Relaxed structures: R-3c CaCO3(0001) on Fd-3m Si(111)

4 cells of CaCO3(0001) on 7 of Si(111), with [11-20] along [2-31]; the film is strained by +1.5% and +1.5% in the plane and −2.6% along its normal. The learned potential PET-MAD placed the film on the substrate, for up to three pairs of terminations. DFT then relaxed up to 6 Å on each side of the interface, with the rest of the substrate held and the rest of the film rigid, and the same atoms of each slab alone.

The interface (28 C, 28 Ca, 7 H, 84 O and 112 Si atoms), relaxed in r2SCAN+rVV10:
259
Lattice="-1.9202 9.9774 0 -7.6806 -6.6516 0 0 0 60.48" pbc="T T F"
H -5.749 -3.32 7.755
H -7.669 0.006 7.755
H -3.829 0.006 7.755
H -9.589 3.332 7.755
H -5.749 3.332 7.755
H -1.909 3.332 7.755
H -3.829 6.657 7.755
Si -5.752 -3.322 9.249
Si -7.672 0.004 9.249
Si -3.832 0.004 9.249
Si -9.592 3.33 9.249
Si -5.752 3.33 9.249
Si -1.911 3.33 9.249
Si -3.832 6.655 9.249
Si -7.673 -2.215 10.005
Si -3.833 -2.215 10.005
Si -5.753 1.111 10.005
Si -1.913 1.111 10.005
Si -7.673 4.437 10.005
Si -3.833 4.437 10.005
Si -1.912 7.763 10.005
Si -7.671 -2.214 12.354
Si -3.831 -2.214 12.354
Si -5.751 1.112 12.354
Si -1.911 1.112 12.354
Si -7.671 4.438 12.354
Si -3.831 4.438 12.354
Si -1.911 7.764 12.354
Si -7.671 -4.431 13.133
Si -5.751 -1.106 13.133
Si -1.911 -1.106 13.133
Si -7.671 2.22 13.133
Si -3.831 2.22 13.133
Si -5.751 5.546 13.133
Si -1.91 5.546 13.133
Si -7.681 -4.434 15.48
Si -5.76 -1.109 15.48
Si -1.92 -1.109 15.48
Si -7.681 2.217 15.48
Si -3.84 2.217 15.48
Si -5.76 5.543 15.48
Si -1.92 5.543 15.48
Si -5.76 -3.326 16.264
Si -7.681 0 16.264
Si -3.84 0 16.264
Si 0 0 16.264
Si -5.76 3.326 16.264
Si -1.92 3.326 16.264
Si -3.84 6.652 16.264
Si -5.76 -3.326 18.616
Si -7.681 0 18.616
Si -3.84 0 18.616
Si 0 0 18.616
Si -5.76 3.326 18.616
Si -1.92 3.326 18.616
Si -3.84 6.652 18.616
Si -7.681 -2.217 19.4
Si -3.84 -2.217 19.4
Si -5.76 1.109 19.4
Si -1.92 1.109 19.4
Si -7.681 4.434 19.4
Si -3.84 4.434 19.4
Si -1.92 7.76 19.4
Si -7.681 -2.217 21.752
Si -3.84 -2.217 21.752
Si -5.76 1.109 21.752
Si -1.92 1.109 21.752
Si -7.681 4.434 21.752
Si -3.84 4.434 21.752
Si -1.92 7.76 21.752
Si -7.681 -4.434 22.535
Si -5.76 -1.109 22.535
Si -1.92 -1.109 22.535
Si -7.681 2.217 22.535
Si -3.84 2.217 22.535
Si -5.76 5.543 22.535
Si -1.92 5.543 22.535
Si -7.681 -4.434 24.887
Si -5.76 -1.109 24.887
Si -1.92 -1.109 24.887
Si -7.681 2.217 24.887
Si -3.84 2.217 24.887
Si -5.76 5.543 24.887
Si -1.92 5.543 24.887
Si -5.76 -3.326 25.671
Si -7.681 0 25.671
Si -3.84 0 25.671
Si 0 0 25.671
Si -5.76 3.326 25.671
Si -1.92 3.326 25.671
Si -3.84 6.652 25.671
Si -5.742 -3.289 28.022
Si -7.671 0.008 28.031
Si -0.019 0.012 28.019
Si -5.755 3.318 28.01
Si -1.927 3.31 28.026
Si -3.859 6.64 28.029
Si -3.836 -0.004 28.063
Si -7.676 4.453 28.737
Si -7.689 -2.211 28.782
Si -1.929 1.105 28.85
Si -3.85 4.414 28.801
Si -1.927 7.763 28.758
Si -3.829 -2.211 28.886
Si -5.773 1.13 28.882
Si -7.592 -2.173 31.13
Si -3.886 4.312 31.139
Si -7.551 4.492 31.09
Si -1.977 7.766 31.121
Si -1.948 1.063 31.204
Si -3.763 -2.252 31.292
Si -5.569 1.066 31.314
Si -7.603 2.176 31.404
Si -7.644 -4.448 31.749
Si -1.968 5.484 31.728
Si -5.697 -1.151 32.089
Si -1.873 -1.113 32.143
Si -5.683 5.507 32.095
Si -3.731 2.242 32.276
O -7.607 -4.41 33.503
O -2.093 5.365 33.464
O -8.393 3.655 33.963
O -8.488 0.456 34.111
C -7.459 -5.586 34.168
C -8.762 -0.766 34.184
O -8.153 -1.6 34.907
O -0.704 0.832 34.995
Ca -6.404 4.529 34.995
Ca -6.094 -0.402 35.096
Ca -1.804 3.007 35.099
Ca -2.662 8.376 35.114
O -4.949 5.926 36.128
O -4.355 0.477 36.245
O -3.596 4.152 36.158
C -3.76 5.44 36.198
O -6.089 -4.49 36.288
O -6.534 2.686 36.31
O -2.752 6.226 36.288
O -5.849 -2.269 36.429
O -2.532 -0.821 36.417
C -6.582 -3.325 36.506
C -3.097 0.334 36.474
C -7.551 1.918 36.547
O -8.733 2.395 36.618
O -7.357 0.66 36.681
O -7.825 -3.257 36.844
O -2.436 1.384 36.82
Ca -7.762 -5.714 37.699
Ca -3.804 -2.464 37.707
Ca -4.638 2.449 37.72
Ca -8.575 -0.966 37.756
O -5.04 -3.978 39.039
O -5.493 4.317 38.964
C -6.717 4.727 39.019
O -4.495 -0.689 39.051
O -1.122 -0.711 39.102
C -5.707 -0.242 39.116
O -5.914 1.026 39.149
O -7.684 3.881 39.055
O -2.101 4.302 39.141
O -3.852 7.185 39.069
O -1.651 7.504 39.131
C -2.839 7.993 39.098
O -6.684 -1.08 39.152
O -0.792 2.494 39.348
C -1.956 3.024 39.281
O -3.006 2.292 39.354
Ca -6.707 -3.068 40.481
Ca -2.867 0.258 40.481
Ca -7.667 1.921 40.481
Ca -3.827 5.246 40.481
C -7.664 -5.839 41.855
O -6.722 -4.974 41.856
C -3.824 -2.513 41.855
O -8.345 -2.1 41.857
O -5.05 -2.131 41.857
O -2.882 -1.648 41.856
C -8.624 -0.85 41.855
O -7.682 0.015 41.856
O -4.504 1.226 41.857
O -1.209 1.195 41.857
C -4.784 2.475 41.855
O -9.305 2.889 41.857
O -6.01 2.858 41.857
O -3.842 3.341 41.856
O -5.464 6.215 41.857
O -2.17 6.183 41.857
Ca -5.747 -0.295 43.209
Ca -1.906 3.031 43.209
Ca -6.707 4.694 43.209
Ca -2.866 8.02 43.209
O -7.647 -3.938 44.553
O -5.483 -3.446 44.556
C -6.703 -3.069 44.558
O -6.987 -1.818 44.558
O -3.806 -0.613 44.553
O -1.643 -0.121 44.556
C -2.862 0.257 44.558
O -8.607 1.05 44.553
O -6.443 1.542 44.556
O -3.147 1.508 44.558
C -7.663 1.92 44.558
O -7.947 3.171 44.558
O -4.766 4.376 44.553
O -2.603 4.868 44.556
C -3.822 5.246 44.558
O -4.107 6.497 44.558
Ca -7.667 -5.839 45.931
Ca -3.827 -2.514 45.931
Ca -8.627 -0.851 45.931
Ca -4.787 2.475 45.931
O -6.01 -4.903 47.306
O -2.17 -1.577 47.306
O -5.464 -1.545 47.306
C -5.744 -0.296 47.305
O -6.97 0.086 47.306
O -4.802 0.569 47.305
O -1.624 1.78 47.306
C -1.904 3.03 47.305
O -6.424 3.443 47.306
O -3.13 3.412 47.306
O -0.961 3.895 47.305
C -6.704 4.692 47.305
O -5.762 5.558 47.305
O -2.584 6.769 47.306
C -2.864 8.018 47.305
O -1.921 8.884 47.305
Ca -6.584 -3.079 48.601
Ca -7.544 1.91 48.601
Ca -2.991 0.277 48.779
Ca -3.951 5.266 48.779
O -7.887 -4.623 49.743
O -8.847 0.365 49.743
C -7.717 -5.884 49.887
O -7.494 -1.39 49.883
C -8.678 -0.895 49.887
O -8.454 3.598 49.883
O -4.675 -3.456 50.079
O -1.059 0.007 50.075
O -5.635 1.533 50.079
O -2.019 4.995 50.075
C -3.792 -2.526 50.24
O -4.13 -1.286 50.222
C -4.751 2.463 50.24
O -5.09 3.703 50.222
O -3.502 2.121 50.382
O -4.463 7.109 50.382
Ca -1.483 3.094 51.299
Ca -2.443 8.083 51.299
Ca -6.21 -0.339 51.571
Ca -7.17 4.65 51.571
O -7.058 -4.093 52.368
O -8.018 0.896 52.368
O -7.918 -2.057 52.547
O -8.878 2.931 52.547
C -6.876 -2.822 52.563
C -7.836 2.167 52.563
O -5.706 -2.327 52.661
O -6.666 2.662 52.661

The strained slab of R-3c CaCO3(0001) alone (28 C, 28 Ca and 84 O atoms), relaxed in r2SCAN+rVV10:
140
Lattice="-1.9202 9.9774 0 -7.6806 -6.6516 0 0 0 33.6" pbc="T T F"
O -2.532 6.529 7.302
C -7.48 -5.387 7.582
O -1.062 0.996 7.634
O -8.545 3.625 7.573
C -1.316 6.301 7.564
O -7.068 -4.171 7.661
O -8.49 -1.537 7.678
O -8.191 0.655 7.802
Ca -2.459 8.625 8.322
Ca -1.536 3.151 8.647
Ca -6.487 -0.518 8.841
Ca -7.035 4.877 8.858
O -4.328 0.497 9.675
O -5.528 -2.56 9.774
O -2.542 -0.873 9.76
O -3.464 4.042 9.768
O -5.051 5.621 9.767
C -3.061 0.306 9.861
C -3.801 5.288 9.902
O -6.681 2.861 9.992
C -6.658 -3.073 10.134
O -7.7 -2.319 10.178
O -2.315 1.314 10.199
C -7.647 2.044 10.221
O -8.866 2.458 10.229
O -2.945 6.182 10.205
O -6.748 -4.327 10.34
O -7.388 0.806 10.454
Ca -3.628 -2.501 11.228
Ca -4.657 2.427 11.217
Ca -0.213 0.789 11.538
Ca -8.75 -0.757 11.557
O -4.493 -0.732 12.604
O -5.51 4.237 12.635
O -4.974 -3.983 12.683
C -5.694 -0.264 12.734
C -6.711 4.715 12.692
O -6.698 -1.079 12.776
O -1.302 -0.717 12.828
O -5.871 1.006 12.825
C -1.967 3.057 12.843
O -7.729 3.918 12.767
O -2.196 4.322 12.812
O -3.885 7.147 12.824
O -2.945 2.229 12.851
O -0.755 2.628 12.854
O -1.721 7.627 12.919
C -2.941 8.007 12.861
Ca -6.741 -3.059 14.143
Ca -2.9 0.267 14.143
Ca -7.701 1.93 14.143
Ca -3.861 5.255 14.143
C -7.698 -5.83 15.517
O -6.755 -4.965 15.518
C -3.858 -2.505 15.517
O -8.378 -2.091 15.519
O -5.083 -2.122 15.519
O -2.915 -1.639 15.518
C -8.658 -0.842 15.517
O -7.715 0.024 15.518
O -4.538 1.235 15.519
O -1.243 1.204 15.519
C -4.818 2.484 15.517
O -9.338 2.898 15.519
O -6.043 2.866 15.519
O -3.875 3.35 15.518
O -5.498 6.224 15.519
O -2.203 6.192 15.519
Ca -5.78 -0.286 16.871
Ca -1.94 3.04 16.871
Ca -6.74 4.703 16.871
Ca -2.9 8.028 16.871
O -7.68 -3.93 18.215
O -5.516 -3.437 18.218
C -6.736 -3.06 18.22
O -7.021 -1.809 18.22
O -3.84 -0.604 18.215
O -1.676 -0.112 18.218
C -2.896 0.266 18.22
O -8.64 1.059 18.215
O -3.18 1.517 18.22
O -6.476 1.551 18.218
C -7.696 1.929 18.22
O -7.98 3.18 18.22
O -4.8 4.385 18.215
O -2.636 4.877 18.218
C -3.856 5.255 18.22
O -4.14 6.505 18.22
Ca -7.701 -5.83 19.593
Ca -3.861 -2.505 19.593
Ca -8.661 -0.842 19.593
Ca -4.821 2.484 19.593
O -6.043 -4.894 20.968
O -2.203 -1.568 20.968
O -5.498 -1.536 20.968
C -5.778 -0.287 20.967
O -7.003 0.095 20.968
O -4.835 0.578 20.967
O -1.657 1.789 20.968
C -1.937 3.039 20.967
O -3.163 3.421 20.968
O -6.458 3.452 20.968
O -0.995 3.904 20.967
C -6.738 4.701 20.967
O -5.795 5.567 20.967
O -2.618 6.778 20.968
C -2.897 8.027 20.967
O -1.955 8.893 20.967
Ca -6.618 -3.07 22.263
Ca -7.578 1.919 22.263
Ca -3.025 0.286 22.441
Ca -3.985 5.275 22.441
O -7.921 -4.614 23.405
O -8.881 0.374 23.405
C -7.751 -5.875 23.549
O -7.527 -1.382 23.545
C -8.711 -0.886 23.549
O -8.488 3.607 23.545
O -4.709 -3.447 23.741
O -1.092 0.016 23.737
O -5.669 1.541 23.741
O -2.052 5.004 23.737
C -3.825 -2.517 23.902
O -4.163 -1.277 23.884
C -4.785 2.472 23.902
O -5.123 3.712 23.884
O -3.536 2.129 24.044
O -4.496 7.118 24.044
Ca -1.517 3.103 24.961
Ca -2.477 8.091 24.961
Ca -6.243 -0.33 25.233
Ca -7.203 4.659 25.233
O -7.091 -4.084 26.03
O -8.051 0.905 26.03
C -6.91 -2.813 26.225
O -7.952 -2.048 26.209
C -7.87 2.176 26.225
O -8.912 2.94 26.209
O -5.739 -2.318 26.323
O -6.699 2.671 26.323

The interface (28 C, 28 Ca, 7 H, 84 O and 112 Si atoms), relaxed in r2SCAN+rVV10:
259
Lattice="-1.9202 9.9774 0 -7.6806 -6.6516 0 0 0 60.48" pbc="T T F"
H -5.749 -3.32 7.932
H -7.669 0.006 7.932
H -3.829 0.006 7.932
H -9.589 3.332 7.932
H -5.749 3.332 7.932
H -1.909 3.332 7.932
H -3.829 6.657 7.932
Si -5.752 -3.322 9.426
Si -7.672 0.004 9.426
Si -3.832 0.004 9.426
Si -9.592 3.33 9.426
Si -5.752 3.33 9.426
Si -1.911 3.33 9.426
Si -3.832 6.655 9.426
Si -7.673 -2.215 10.182
Si -3.833 -2.215 10.182
Si -5.753 1.111 10.182
Si -1.913 1.111 10.182
Si -7.673 4.437 10.182
Si -3.833 4.437 10.182
Si -1.912 7.763 10.182
Si -7.671 -2.214 12.531
Si -3.831 -2.214 12.531
Si -5.751 1.112 12.531
Si -1.911 1.112 12.531
Si -7.671 4.438 12.531
Si -3.831 4.438 12.531
Si -1.911 7.764 12.531
Si -7.671 -4.431 13.311
Si -5.751 -1.106 13.311
Si -1.911 -1.106 13.311
Si -7.671 2.22 13.311
Si -3.831 2.22 13.311
Si -5.751 5.546 13.311
Si -1.91 5.546 13.311
Si -7.681 -4.434 15.658
Si -5.76 -1.109 15.658
Si -1.92 -1.109 15.658
Si -7.681 2.217 15.658
Si -3.84 2.217 15.658
Si -5.76 5.543 15.658
Si -1.92 5.543 15.658
Si -5.76 -3.326 16.441
Si -7.681 0 16.441
Si -3.84 0 16.441
Si 0 0 16.441
Si -5.76 3.326 16.441
Si -1.92 3.326 16.441
Si -3.84 6.652 16.441
Si -5.76 -3.326 18.793
Si -7.681 0 18.793
Si -3.84 0 18.793
Si 0 0 18.793
Si -5.76 3.326 18.793
Si -1.92 3.326 18.793
Si -3.84 6.652 18.793
Si -7.681 -2.217 19.577
Si -3.84 -2.217 19.577
Si -5.76 1.109 19.577
Si -1.92 1.109 19.577
Si -7.681 4.434 19.577
Si -3.84 4.434 19.577
Si -1.92 7.76 19.577
Si -7.681 -2.217 21.929
Si -3.84 -2.217 21.929
Si -5.76 1.109 21.929
Si -1.92 1.109 21.929
Si -7.681 4.434 21.929
Si -3.84 4.434 21.929
Si -1.92 7.76 21.929
Si -7.681 -4.434 22.713
Si -5.76 -1.109 22.713
Si -1.92 -1.109 22.713
Si -7.681 2.217 22.713
Si -3.84 2.217 22.713
Si -5.76 5.543 22.713
Si -1.92 5.543 22.713
Si -7.681 -4.434 25.064
Si -5.76 -1.109 25.064
Si -1.92 -1.109 25.064
Si -7.681 2.217 25.064
Si -3.84 2.217 25.064
Si -5.76 5.543 25.064
Si -1.92 5.543 25.064
Si -5.76 -3.326 25.848
Si -7.681 0 25.848
Si -3.84 0 25.848
Si 0 0 25.848
Si -5.76 3.326 25.848
Si -1.92 3.326 25.848
Si -3.84 6.652 25.848
Si -7.674 -6.644 28.199
Si -5.772 -3.312 28.219
Si -7.657 -0.003 28.186
Si -3.843 0.008 28.211
Si -5.74 3.319 28.211
Si -1.914 3.341 28.222
Si -3.845 6.632 28.201
Si -1.917 7.75 28.898
Si -7.686 -2.203 29.037
Si -3.827 -2.223 28.985
Si -5.762 1.108 28.998
Si -1.904 1.114 28.987
Si -7.664 4.441 28.967
Si -3.837 4.433 29.041
Si -1.844 7.79 31.228
Si -5.795 1.086 31.324
Si -7.637 -2.117 31.44
Si -3.987 -2.136 31.395
Si -2.072 1.178 31.402
Si -7.722 4.311 31.364
Si -3.84 4.349 31.45
Si -7.725 -4.417 31.689
Si -1.933 -1.118 31.661
Si -5.799 5.556 31.674
Si -1.959 5.611 32.119
Si -7.676 2.149 32.254
Si -3.969 2.18 32.321
Si -5.79 -1.023 32.399
O -1.905 6.067 33.769
Ca -3.954 0.125 34.656
Ca -8.887 1.677 34.972
O -2.722 4.379 35.048
C -2.384 5.557 34.957
O -1.712 -0.866 35.196
C -1.242 0.341 35.444
O -6.814 0.734 35.543
O -2.07 1.306 35.475
O -7.666 -6.17 35.584
O -6.894 2.937 35.636
C -6.196 1.879 35.671
O -4.921 1.874 35.783
O -6.016 6.267 35.823
C -4.992 -2.805 35.882
O -2.374 6.446 35.868
O -6.237 -3.085 35.974
O -4.63 -1.547 35.962
Ca -3.105 2.832 36.877
Ca -7.81 4.645 36.869
Ca -4.245 7.521 36.945
Ca -6.768 -0.935 37.096
O -1.387 3.747 38.184
O -2.399 8.482 38.179
O -7.728 -4.698 38.301
O -8.435 0.314 38.34
O -3.07 0.791 38.263
C -8.816 1.55 38.274
O -7.951 2.499 38.303
O -4.807 3.575 38.317
O -4.022 5.657 38.341
C -7.902 -3.433 38.378
C -3.984 -0.103 38.405
O -5.231 0.225 38.401
C -5.02 4.84 38.387
O -3.65 -1.342 38.54
O -6.219 5.291 38.486
O -6.911 -2.651 38.623
Ca -1.135 0.37 39.645
Ca -6 2.083 39.679
Ca -2.08 5.465 39.688
Ca -4.954 -2.882 39.817
O -6.142 -4.399 41.097
O -7.89 -1.487 41.096
O -5.702 -1.133 41.097
O -2.302 -1.073 41.097
C -6.899 -0.678 41.095
O -7.102 0.59 41.097
O -4.05 1.839 41.096
O -1.862 2.193 41.097
C -3.058 2.648 41.095
O -8.85 3.502 41.096
O -6.663 3.856 41.097
O -3.262 3.916 41.097
C -7.859 4.311 41.095
O -5.01 6.828 41.096
O -2.822 7.181 41.097
C -4.019 7.637 41.095
Ca -7.86 -3.447 42.449
Ca -4.019 -0.121 42.449
Ca -8.82 1.542 42.449
Ca -4.979 4.868 42.449
O -7.822 -5.412 43.793
C -4.978 -2.897 43.798
O -6.175 -2.437 43.798
O -3.982 -2.087 43.793
O -8.783 -0.424 43.793
C -1.137 0.429 43.798
O -5.738 0.831 43.796
O -2.335 0.889 43.798
C -5.938 2.092 43.798
O -7.135 2.552 43.798
O -4.942 2.902 43.793
O -1.898 4.157 43.796
C -2.098 5.418 43.798
O -6.699 5.82 43.796
O -3.295 5.878 43.798
O -2.858 9.145 43.796
Ca -6.898 -0.675 45.171
Ca -3.058 2.651 45.171
Ca -7.858 4.314 45.171
Ca -4.018 7.64 45.171
O -6.663 -3.905 46.546
C -7.859 -3.449 46.545
O -8.062 -2.182 46.547
O -5.01 -0.932 46.546
O -2.822 -0.579 46.546
C -4.019 -0.124 46.545
O -7.623 1.084 46.546
O -4.222 1.144 46.547
C -8.819 1.539 46.545
O -1.17 2.393 46.546
O -9.022 2.807 46.547
O -5.97 4.056 46.546
O -3.782 4.41 46.546
C -4.979 4.865 46.545
O -5.182 6.133 46.547
O -2.13 7.382 46.546
Ca -4.979 -2.892 47.898
Ca -1.139 0.433 47.898
Ca -5.94 2.096 47.898
Ca -2.099 5.422 47.898
O -7.146 -5.283 49.197
O -2.749 1.421 49.185
C -3.035 2.671 49.209
O -4.266 3.032 49.197
O -7.549 3.084 49.185
C -7.836 4.334 49.209
O -3.347 -1.898 49.334
C -6.932 -0.654 49.345
O -8.147 -0.235 49.334
O -2.102 3.547 49.267
O -6.902 5.21 49.267
C -4.051 7.66 49.345
O -6.671 -1.913 49.356
O -5.969 0.209 49.396
O -3.791 6.401 49.356
O -3.088 8.524 49.396
Ca -7.931 -3.65 50.664
Ca -3.943 0.085 50.682
Ca -8.743 1.747 50.682
Ca -5.051 4.665 50.664
O -1.158 1.316 51.731
O -5.958 2.979 51.731
C -4.994 -2.916 52.049
O -4.751 -1.648 52.014
C -2.114 5.398 52.049
O -1.871 6.667 52.014
O -6.204 -3.291 52.135
O -1.11 4.599 52.059
O -3.324 5.024 52.135
O -5.911 6.262 52.059
C -1.34 0.157 52.174
C -6.14 1.82 52.174
O -5.2 0.96 52.342
O -2.32 9.274 52.342
O -2.541 -0.275 52.429
O -7.341 1.388 52.429
Ca -6.831 -0.821 52.516
Ca -3.951 7.493 52.516

The strained slab of R-3c CaCO3(0001) alone (28 C, 28 Ca and 84 O atoms), relaxed in r2SCAN+rVV10:
140
Lattice="-1.9202 9.9774 0 -7.6806 -6.6516 0 0 0 30.72" pbc="T T F"
Ca -3.898 0.33 6.663
O -8.363 -0.725 6.817
O -6.244 0.956 6.931
Ca -8.577 1.573 6.921
O -1.888 -0.706 7.027
O -2.684 6.798 7.008
O -1.874 1.492 7.143
C -5.875 2.207 7.069
O -4.625 2.449 7.133
O -6.773 3.102 7.083
C -1.943 5.729 7.065
C -1.214 0.398 7.162
O -7.623 -6.306 7.263
O -4.699 -1.604 7.298
C -5.027 -2.873 7.388
O -2.407 4.614 7.364
O -6.265 -3.169 7.459
O -6.038 6.224 7.497
Ca -6.788 -1.002 8.428
Ca -7.776 4.683 8.452
Ca -4.271 7.462 8.472
Ca -2.944 2.925 8.634
O -8.53 0.244 9.707
O -7.937 2.399 9.713
O -5.247 0.29 9.792
O -3.056 0.735 9.764
C -8.859 1.497 9.785
C -4.024 -0.112 9.876
O -2.421 8.478 9.872
O -7.605 -4.711 9.964
O -3.761 -1.363 10.031
O -4.771 3.554 9.969
C -5.003 4.817 10.019
O -4.017 5.645 9.955
C -7.825 -3.45 10.065
O -6.847 -2.617 10.108
O -1.349 3.645 10.103
O -6.208 5.245 10.119
Ca -1.154 0.39 11.238
Ca -6.012 2.071 11.233
Ca -2.087 5.486 11.291
Ca -4.957 -2.888 11.381
O -6.151 -4.4 12.678
O -7.899 -1.488 12.677
O -5.712 -1.134 12.678
O -2.311 -1.074 12.678
C -6.908 -0.679 12.676
O -7.111 0.589 12.678
O -4.059 1.838 12.677
O -1.871 2.192 12.678
C -3.067 2.647 12.676
O -8.859 3.501 12.677
O -6.672 3.854 12.678
O -3.271 3.915 12.678
C -7.868 4.31 12.676
O -5.019 6.827 12.677
O -2.831 7.18 12.678
C -4.028 7.636 12.676
Ca -7.869 -3.448 14.03
Ca -4.028 -0.122 14.03
Ca -8.829 1.541 14.03
Ca -4.989 4.867 14.03
O -7.831 -5.413 15.374
C -4.987 -2.898 15.378
O -6.184 -2.438 15.379
O -3.991 -2.088 15.374
O -8.791 -0.425 15.374
C -1.147 0.428 15.378
O -5.747 0.83 15.377
O -2.344 0.888 15.379
C -5.947 2.091 15.378
O -7.144 2.551 15.379
O -4.951 2.901 15.374
O -1.907 4.156 15.377
C -2.107 5.417 15.378
O -6.707 5.819 15.377
O -3.304 5.877 15.379
O -2.867 9.144 15.377
Ca -6.907 -0.676 16.752
Ca -3.067 2.65 16.752
Ca -7.867 4.313 16.752
Ca -4.027 7.639 16.752
O -6.672 -3.906 18.127
C -7.868 -3.45 18.126
O -8.071 -2.183 18.127
O -5.019 -0.934 18.126
O -2.831 -0.58 18.127
C -4.028 -0.125 18.126
O -7.632 1.083 18.127
O -4.231 1.143 18.127
C -8.828 1.538 18.126
O -1.179 2.392 18.126
O -9.031 2.806 18.127
O -5.979 4.055 18.126
O -3.791 4.409 18.127
C -4.988 4.864 18.126
O -5.191 6.132 18.127
O -2.139 7.381 18.126
Ca -4.989 -2.893 19.479
Ca -1.148 0.432 19.479
Ca -5.949 2.095 19.479
Ca -2.108 5.421 19.479
O -7.155 -5.284 20.777
O -2.758 1.42 20.766
C -3.044 2.67 20.79
O -4.275 3.031 20.777
O -7.558 3.083 20.766
O -2.111 3.546 20.847
C -7.845 4.333 20.79
O -6.911 5.209 20.847
O -6.68 -1.914 20.937
O -3.356 -1.899 20.914
C -6.941 -0.655 20.926
O -8.156 -0.236 20.914
O -3.8 6.4 20.937
C -4.06 7.659 20.926
O -5.978 0.208 20.977
O -3.097 8.523 20.977
Ca -7.94 -3.651 22.244
Ca -5.06 4.663 22.244
Ca -3.952 0.083 22.263
Ca -8.752 1.746 22.263
O -1.167 1.315 23.312
O -5.967 2.978 23.312
C -5.003 -2.917 23.63
O -4.76 -1.649 23.595
O -1.119 4.598 23.64
C -2.123 5.397 23.63
O -5.92 6.261 23.64
O -1.88 6.666 23.595
O -6.213 -3.292 23.716
O -3.333 5.023 23.716
C -1.349 0.156 23.755
C -6.149 1.819 23.755
O -5.21 0.958 23.923
O -2.329 9.273 23.923
O -2.55 -0.276 24.01
O -7.351 1.387 24.01
Ca -6.84 -0.822 24.096
Ca -3.96 7.492 24.096
